Relaxed structures: amorphous Al70Si14Hf9La7 oxynitride with 16% N

A learned potential made each cell by melting and quenching, and DFT then relaxed it at 0 K.

A cell of the glass, with its volume free (Al29Hf3La3N10O51Si6), relaxed in r2SCAN+rVV10:
102
Lattice="10.6657 0 0 0 10.6657 0 0 0 10.6657" pbc="T T T"
N 7.579 8.507 0.087
O 2.388 6.315 0.213
O 4.661 4.212 0.512
O 3.353 1.784 0.768
O 9.826 2.2 0.786
O 0.881 4.243 0.999
Hf 7.218 6.683 0.985
Al 4.184 5.887 1.133
Al 9.903 3.87 1.383
O 8.893 5.346 1.42
O 1.313 8.799 1.393
La 4.065 10.073 1.46
O 8.65 10.427 1.454
Al 1.949 7.155 1.848
Al 3.711 3.213 1.851
O 5.976 8.61 2.144
O 5.911 0.577 2.241
Al 9.377 1.175 2.188
O 3.121 4.941 2.253
N 5.734 5.941 2.261
O 3.61 7.566 2.292
Al 7.602 9.259 2.292
O 8.438 7.639 2.405
O 5.548 3.17 2.631
Al 9.601 6.354 2.758
O 0.212 0.753 3.007
N 8.117 2.206 3.02
N 0.772 6.378 2.984
Si 6.463 1.834 3.057
Al 1.52 4.58 3.07
Al 0.867 9.7 3.065
O 10.157 3.836 3.188
Al 5.147 7.53 3.253
N 2.53 2.841 3.381
Si 5.909 4.691 3.37
N 2.54 10.337 3.609
Al 1.699 1.319 3.979
Si 8.728 3.466 4.017
O 7.685 9.953 3.967
N 7.425 4.602 4.146
N 10.515 8.89 4.322
O 9.399 6.225 4.54
O 6.029 1.513 4.65
O 4.815 4.539 4.582
O 6.004 6.904 4.663
Al 0.269 7.189 4.733
O 4.979 9.151 4.666
Al 6.194 10.435 4.798
Al 3.28 3.685 4.859
O 2.02 4.925 5.005
Al 3.208 9.412 5.047
Al 7.727 6.322 5.094
Al 8.981 9.38 5.122
O 2.75 7.727 5.194
O 9.081 3.108 5.55
O 1.45 1.632 5.796
O 7.948 8.066 5.778
Al 2.36 6.307 6.069
La 6.334 3.528 6.279
O 0.658 6.683 6.449
Hf 5.983 7.934 6.438
O 8.953 10.649 6.388
N 3.673 3.082 6.536
O 3.397 10.424 6.532
O 6.406 10.098 6.599
O 6.928 5.916 6.7
Al 2.945 1.44 6.802
La 0.058 3.168 7.122
Si 7.711 0.137 7.361
O 3.206 5.902 7.592
O 7.16 1.658 7.684
O 4.263 8.367 7.655
Al 3.733 4.221 7.943
O 8.16 4.083 8.064
Al 0.123 6.639 8.161
Al 3.985 10.067 8.34
O 5.399 4.199 8.4
Al 7.685 5.96 8.357
O 9.148 6.83 8.436
O 6.65 7.711 8.358
O 3.556 1.14 8.533
O 0.575 5.014 8.741
O 9.356 1.94 8.801
Si 7.924 2.66 8.812
O 7.874 10.07 8.835
O 1.211 7.711 9.066
O 1.185 2.042 9.223
Hf 3.355 7.362 9.155
O 2.869 3.863 9.426
Si 6.686 8.938 9.416
O 5.384 9.88 9.5
Al 2.825 2.111 9.801
O 2.913 9.376 9.779
Al 10.497 1.36 10.003
O 7.071 5.526 10.013
O 7.063 2.748 10.148
Al 5.964 4.125 10.051
N 10.524 10.249 10.069
Al 1.563 4.826 10.181
Al 1.173 9.098 10.211
O 4.795 6.971 10.447
Al 8.886 9.738 10.466

A cell of the glass, with its volume free (Al28Hf4La3N9O51Si5), relaxed in r2SCAN+rVV10:
100
Lattice="10.4956 0 0 0 10.4956 0 0 0 10.4956" pbc="T T T"
O 6.185 3.651 0.105
O 6.523 0.83 0.183
O 0.498 2.064 0.282
O 5.199 6.178 0.355
O 2.527 7.554 0.484
O 3.461 2.641 0.606
O 10.263 7.286 0.668
O 0.829 9.635 0.838
Hf 1.881 0.788 0.942
Al 9.514 2.869 1.023
Si 9.918 8.887 1
O 2.147 4.746 1.239
O 5.047 8.422 1.174
O 4.081 0.553 1.418
Al 8.782 6.096 1.416
O 8.435 4.259 1.629
Si 7.056 1.007 1.696
O 8.691 1.425 1.835
Al 6.75 3.891 1.765
O 7.446 7.197 1.873
Al 5.644 6.816 2.071
Al 4.257 2.151 2.327
Al 2.56 7.893 2.298
Al 4.883 9.711 2.337
N 6.141 2.321 2.395
O 0.016 3.271 2.457
O 9.321 8.921 2.516
Si 2.85 5.038 2.616
O 3.668 6.453 2.62
O 6.067 5.135 2.793
N 6.654 10.23 2.78
O 1.267 0.992 2.903
O 3.8 3.785 3.131
O 9.647 6.082 3.118
Al 7.477 8.55 3.063
O 3.403 9.19 3.086
O 1.194 7.919 3.314
Al 0.08 4.645 3.484
Hf 9.916 1.676 3.676
O 5.738 7.798 3.663
O 1.729 5.278 3.826
O 4.208 1.243 3.926
Al 10.035 7.744 3.882
Al 5.204 4.401 4.125
Hf 6.209 1.302 4.409
O 8.123 2.15 4.442
O 8.388 8.228 4.59
La 2.329 10.433 4.773
O 10.31 3.521 4.881
O 4.544 5.549 5.213
Al 4.908 7.279 5.202
O 10.341 0.503 5.276
O 5.845 3.229 5.281
Al 1.861 6.408 5.371
O 0.324 7.391 5.559
N 6.603 0.006 5.832
O 3.133 7.639 5.834
Al 7.52 8.901 5.964
O 2.128 2.091 6.226
Al 0.983 3.386 6.215
La 8.144 3.675 6.229
N 6.117 7.798 6.443
N 1.71 5.034 6.578
Al 9.719 0.349 6.936
La 3.917 3.667 6.987
O 2.426 9.947 7.075
Al 10.154 7.711 7.176
O 8.399 1.501 7.291
N 8.974 9.146 7.308
Al 6.76 0.765 7.454
Al 2.793 8.328 7.548
O 10.253 3.49 7.56
N 9.356 6.137 7.674
O 4.029 1.529 7.948
Al 0.437 5.158 7.925
Al 2.282 1.016 7.99
Si 5.791 8.198 8.002
O 0.406 0.853 8.143
N 6.881 4.783 8.321
O 1.19 7.705 8.308
O 6.239 2.106 8.463
O 6.453 9.755 8.474
N 4.259 7.952 8.623
Si 8.023 6.011 8.717
O 1.88 2.84 8.835
O 7.143 7.5 8.867
Al 0.093 2.372 9.006
Al 8.078 9.078 8.954
O 3.911 4.524 9.146
Al 7.322 3.185 9.306
O 1.149 5.282 9.536
Al 5.5 4.985 9.647
O 2.843 0.338 9.692
O 8.96 2.858 9.788
Hf 4.65 1.375 9.882
Al 1.14 6.975 10.035
Al 2.469 3.988 10.117
O 8.464 5.792 10.22
Al 4.21 7.601 10.389
O 8.846 9.409 10.421

A cell of the glass, with its volume free (Al28Hf4La2N10O50Si6), relaxed in r2SCAN+rVV10:
100
Lattice="10.5057 0 0 0 10.5057 0 0 0 10.5057" pbc="T T T"
O 4.529 2.489 0.083
Al 9.679 10.006 0.124
N 5.306 10.34 0.061
O 8.451 5.828 0.605
O 9.734 8.277 0.723
Hf 5.229 6.409 0.851
O 6.786 8.021 0.872
Hf 6.128 1.527 1.04
O 3.922 4.895 1.072
Si 0.675 7.487 1.072
Al 0.468 2.213 1.241
O 10.472 0.507 1.293
O 2.249 2.183 1.54
Al 8.316 7.445 1.49
O 4.125 7.969 1.471
Al 4.961 9.482 1.608
N 0.473 5.931 1.701
Al 9.307 5.065 1.978
O 10.091 3.333 2.242
O 1.262 8.597 2.213
O 7.935 1.476 2.372
O 3.495 10.158 2.439
O 5.777 5.734 2.642
O 6.221 10.213 2.603
O 5.36 2.446 2.769
O 7.919 4.188 2.822
Al 3.006 8.329 2.8
Al 2.59 1.076 2.869
Hf 4.115 4.143 2.935
O 8.893 9.58 2.888
Si 1.374 5.612 3.075
O 2.686 6.569 3.09
N 8.657 6.684 3.11
Al 0.163 9.829 3.065
Si 7.687 0.068 3.218
Al 8.769 2.766 3.293
O 2.084 4.19 3.41
O 1.071 0.711 3.645
Al 7.249 5.62 3.647
O 3.349 2.109 4.093
O 3.958 8.282 4.286
Al 5.005 1.546 4.384
O 0.585 5.987 4.484
Al 9.722 7.188 4.524
O 0.216 8.739 4.617
O 7.503 0.516 4.737
O 4.507 4.934 4.738
O 9.42 2.351 4.888
O 7.335 4.988 5.259
O 6.813 8.061 5.314
Al 5.306 8.861 5.263
N 4.904 0.104 5.525
La 1.365 2.556 5.468
La 2.931 6.535 5.499
O 5.757 2.527 5.648
Al 8.617 1.167 5.918
Hf 5.791 4.518 6.227
O 9.131 7.032 6.168
Al 0.475 9.426 6.255
N 1.798 0.158 6.619
O 2.762 4.334 6.635
O 9.438 10.246 6.586
Al 5.838 1.153 6.8
O 4.378 8.418 6.831
Al 7.438 7.425 6.884
Al 3.572 10.145 6.894
N 5.895 6.281 7.268
O 0.763 8.005 7.417
N 7.618 1.349 7.521
Al 10.068 6.589 7.631
O 0.43 2.324 7.663
O 4.591 0.765 7.961
Si 4.736 7.22 7.996
O 7.248 8.956 8.017
O 5.936 3.335 8.122
Si 2.375 5.023 8.078
N 3.157 6.553 8.138
N 0.696 5.235 8.187
Al 8.513 10.255 8.209
Al 1.148 0.81 8.268
O 8.506 6.724 8.492
Si 7.462 2.707 8.588
Al 10.412 3.654 8.726
N 8.606 3.906 8.686
Al 2.061 7.952 8.692
O 3.006 9.404 8.685
O 10.279 10.389 9.01
O 3.186 4.031 9.168
Al 3.892 0.224 9.467
O 2.409 1.215 9.494
Al 7.893 5.407 9.483
O 5.244 7.759 9.452
Al 4.975 3.865 9.562
Al 6.559 9.024 9.784
O 6.132 5.142 9.985
O 7.179 2.275 10.135
O 8.032 10.104 10.055
O 0.751 3.092 10.234
O 1.525 7.632 10.268
Al 2.624 2.748 10.363

A cell of the glass, with its volume free (Al29Hf4La3N10O53Si6), relaxed in r2SCAN+rVV10:
105
Lattice="10.7656 0 0 0 10.7656 0 0 0 10.7656" pbc="T T T"
O 7.901 4.619 0.027
O 2.016 6.979 0.137
N 3.778 9.461 0.143
O 4.9 7.117 0.327
Hf 5.895 8.954 0.264
O 0.426 9.049 0.367
Al 3.056 0.315 0.549
O 2.284 3.224 0.455
N 5.066 4.345 0.535
N 4.499 1.588 0.608
Al 0.609 3.67 0.705
Si 3.873 3.218 0.859
Al 3.384 7.84 0.904
N 9.486 6.762 0.987
O 10.145 2.392 1.296
Al 6.723 4.344 1.302
O 6.511 10.644 1.311
Hf 10.399 0.044 1.354
O 8.906 9.271 1.397
Hf 0.61 7.515 1.601
N 1.742 0.462 1.809
O 7.213 2.668 1.766
O 0.779 4.97 1.935
O 6.765 8.208 1.93
Al 5.89 1.382 1.958
Al 8.09 7.074 2.199
O 7.182 5.535 2.549
Al 7.63 9.828 2.486
Al 8.807 2.3 2.558
O 3.715 3.058 2.57
N 2.649 8.053 2.566
O 8.853 0.552 2.704
O 0.187 9.351 2.862
Al 2.467 1.733 2.958
Al 2.271 9.862 3.065
Si 1.028 4.393 3.436
O 1.271 2.818 3.562
O 3.368 0.411 3.713
O 5.887 1.239 3.692
O 8.683 7.329 3.838
O 2.445 5.185 3.904
O 0.53 7.245 4.004
Al 3.882 3.986 4.108
Al 2.397 7.012 4.063
O 8.913 2.654 4.247
O 7.43 9.584 4.191
O 10.505 4.735 4.303
Al 6.75 5.78 4.322
O 5.184 5.012 4.406
Si 0.133 8.879 4.442
Al 9.691 6.23 4.726
O 1.65 9.537 4.759
Al 4.619 0.993 4.907
O 3.761 2.6 5.2
O 8.202 5.202 5.198
La 8.174 0.621 5.348
O 6.295 7.204 5.256
Al 9.072 3.748 5.612
O 3 7.516 5.603
Al 7.582 8.407 5.578
N 9.853 9.262 5.645
O 4.211 10.203 5.999
Al 2.759 9.193 6.165
O 10.501 6.355 6.277
O 5.836 1.319 6.392
O 2.538 4.65 6.608
O 10.575 3.739 6.705
O 7.003 9.691 6.728
La 4.66 6.211 6.782
O 8.106 2.901 6.877
Al 0.916 5.173 6.945
Al 3.531 3.195 6.964
O 5.213 3.952 7.013
O 2.042 1.855 7.094
O 8.154 7.422 7.103
Al 5.551 10.478 7.129
O 10.054 0.826 7.165
Al 0.343 2.184 7.25
Al 10.735 9.938 7.169
Al 6.423 2.761 7.294
O 1.747 9.858 7.437
Al 10.005 7.135 7.772
O 0.897 6.294 8.336
O 3.303 8.102 8.364
O 10.211 8.803 8.403
Si 7.502 7.192 8.614
O 4.812 10.651 8.73
Si 2.223 1.863 8.799
N 3.7 2.603 8.763
O 6.222 6.188 8.761
O 6.587 2.108 8.977
O 0.659 2.372 9.043
O 3.622 5.589 9.014
Al 3.196 9.718 9.04
Al 2.366 6.76 9.147
N 8.993 6.556 9.207
Al 4.988 1.587 9.509
La 8.901 2.276 9.591
N 7.258 8.577 9.599
O 2.307 0.451 9.661
Al 5 5.678 10.039
Hf 9.27 8.698 10.241
O 9.48 0.191 10.307
O 10.358 4.439 10.28
Si 9.212 5.568 10.548

A cell of the glass, with its volume free (Al29Hf3La3N10O51Si6), relaxed in r2SCAN+rVV10:
102
Lattice="10.5997 0 0 0 10.5997 0 0 0 10.5997" pbc="T T T"
N 5.714 4.935 0.163
Al 6.492 9.736 0.239
O 4.254 7.568 0.406
O 9.461 1.45 0.757
O 0.049 5.101 0.779
N 2.985 4.301 0.998
O 9.387 7.504 1.012
Al 0.205 2.511 1.213
O 2.931 9.643 1.159
Al 9.069 5.686 1.3
Al 1.62 5.409 1.433
Al 3.19 2.523 1.527
O 7.931 4.132 1.454
O 0.341 9.797 1.646
O 1.788 7.223 1.665
Al 4.702 4.623 1.751
Al 0.178 8.081 1.925
O 6.768 9.804 1.964
Si 1.788 10.452 1.958
N 1.682 1.57 2.069
Al 3.591 7.701 2.108
O 4.626 2.882 2.535
O 10.023 3.107 2.706
La 8.769 0.526 2.871
N 4.281 6.093 2.886
O 8.982 5.628 3.046
O 1.402 4.997 3.092
Al 8.078 3.897 3.263
O 7.294 2.235 3.425
O 4.352 8.695 3.361
O 6.737 7.473 3.522
Al 6.049 9.333 3.487
O 2.104 10.177 3.549
O 10.112 7.945 3.567
O 6.504 4.821 3.665
Al 5.593 2.009 3.808
Al 8.477 7.113 3.843
O 5.09 0.307 3.934
Al 2.739 5.712 3.994
Si 5.684 6.19 3.957
Al 1.387 1.2 4.136
Al 0.189 4.074 4.051
Al 3.637 9.963 4.523
O 10.324 0.77 4.568
O 2.064 7.252 4.551
O 7.429 9.802 4.678
O 1.272 2.846 4.816
O 9.101 3.822 4.905
O 3.481 4.53 4.955
Al 0.263 7.004 4.974
O 2.738 1.024 5.422
O 0.648 5.298 5.355
O 5.168 2.438 5.494
O 5.326 6.464 5.509
N 8.943 6.749 5.523
Hf 3.155 2.998 5.978
Al 8.7 5.049 6.167
Al 2.46 7.758 6.235
N 3.407 9.229 6.181
Si 7.543 10.207 6.265
O 7.599 1.235 6.494
La 10.094 2.053 6.514
N 0.612 7.574 6.83
O 9.05 9.647 6.824
O 7.244 4.425 6.861
Al 4.62 5.79 6.944
Al 9.34 7.851 6.87
Al 2.585 10.589 6.984
Hf 6.295 2.788 7.12
Al 1.106 5.342 7.087
O 2.872 6.205 7.055
O 6.463 9.427 7.161
O 1.758 3.627 7.34
O 0.895 0.161 7.397
O 4.539 4.046 7.408
O 9.93 4.591 7.421
O 3.388 1.081 8.125
O 8.208 7.349 8.067
Al 6.58 8.024 8.167
O 5.333 6.733 8.334
Al 10.156 10.091 8.257
Al 1 7.615 8.668
O 9.438 0.974 8.756
O 5.663 1.96 8.828
O 1.001 5.839 8.943
O 2.343 8.613 9.049
O 10.132 8.566 9.207
La 3.031 3.87 9.313
Si 4.461 1.061 9.352
Hf 9.983 4.428 9.448
N 8.133 3.14 9.572
Al 8.599 7.522 9.899
O 4.832 10.138 9.913
Si 8.526 1.538 9.998
O 0.662 3.016 10.136
N 8.413 5.666 10.127
N 6.819 8.132 10.053
Al 5.597 6.69 10.171
Al 3.485 8.975 10.24
O 7.372 0.476 10.272
Si 7.334 4.36 10.531
O 3.717 1.831 10.583

A cell of the glass, with its volume free (Al28Hf4La3N9O51Si5), relaxed in r2SCAN+rVV10:
100
Lattice="10.5408 0 0 0 10.5408 0 0 0 10.5408" pbc="T T T"
O 6.126 8.741 0.021
Al 2.836 6.73 0.225
O 0.122 8.045 0.198
O 0.252 3.153 0.454
O 10.168 0.691 0.566
Al 9.581 9.475 0.579
O 6.946 0.592 0.998
O 7.947 3.808 1.14
N 1.586 5.587 1.14
Al 7.262 7.407 1.171
O 2.998 8.101 1.198
O 2.493 0.966 1.551
Hf 6.559 2.434 1.567
O 8.972 6.207 1.591
Al 0.128 6.809 1.556
O 8.346 8.769 1.625
Al 0.758 0.839 1.99
Al 4.255 8.294 2.339
O 0.295 9.706 2.262
O 4.6 10.022 2.362
Al 8.374 4.829 2.496
N 5.935 7.484 2.513
Al 2.491 4.851 2.632
Si 3.717 0.794 2.726
N 4.888 2.061 2.756
O 7.813 1.938 3.21
O 4.213 5.023 3.184
La 6.979 9.902 3.248
O 2.498 3.228 3.313
O 0.179 7.463 3.261
N 0.099 1.601 3.478
O 6.948 4.939 3.558
Al 5.601 6.088 3.646
Si 10.324 9.031 3.63
Si 9.239 2.342 3.919
N 9.31 4.098 3.9
O 2.837 0.527 4.04
Al 4.283 3.331 3.985
O 1.609 5.533 3.974
O 3.521 7.972 4.003
O 8.985 9.576 4.266
Hf 1.64 2.02 4.764
Al 0.162 4.864 4.767
Hf 1.762 7.277 4.933
O 0.75 9.075 5.024
O 6.247 9.066 5.302
O 5.503 3.87 5.386
Hf 7.524 3.924 5.448
O 5.407 6.613 5.386
Al 4.624 8.289 5.424
O 8.81 2.207 5.541
O 3.583 2.533 5.529
O 0.71 3.533 5.821
N 0.305 6.142 6.134
O 4.004 9.736 6.334
O 1.844 1.019 6.502
O 3.1 7.406 6.5
Al 10.323 9.322 6.55
Al 3.588 0.908 6.647
O 8.857 8.359 6.629
N 7.887 5.462 6.664
Al 4.323 3.756 6.792
Al 7.214 9.071 6.773
Al 6.21 6.186 6.927
Al 9.251 6.644 6.94
O 7.344 0.283 7.126
O 2.79 4.744 7.061
O 10.07 0.385 7.186
Al 8.735 1.527 7.246
Al 1.042 4.661 7.155
O 7.316 2.811 7.423
O 4.63 2.091 7.638
Al 3.062 8.93 7.713
O 6.436 7.77 7.775
Al 6.269 1.486 7.913
Al 3.41 6.255 7.911
N 1.096 8.935 7.875
Al 1.212 0.305 7.983
N 5.053 5.167 8.013
O 3.071 0.058 8.4
O 0.406 4.321 8.725
O 9.63 6.661 8.652
O 4.042 7.849 8.728
O 9.137 2.138 8.997
Al 0.525 7.592 9.038
O 1.987 6.486 9.149
O 5.919 0.47 9.283
O 1.192 1.474 9.27
La 8.402 4.671 9.405
Al 5.628 7.376 9.485
O 8.426 9.804 9.747
Al 4.699 4.521 9.773
O 3.052 3.777 9.927
Si 10.371 1.929 10.02
La 3.65 1.469 10.078
Al 1.372 4.335 10.229
O 7.017 6.41 10.218
Si 6.922 10.127 10.229
O 5.62 3.148 10.398
O 4.463 6.098 10.497
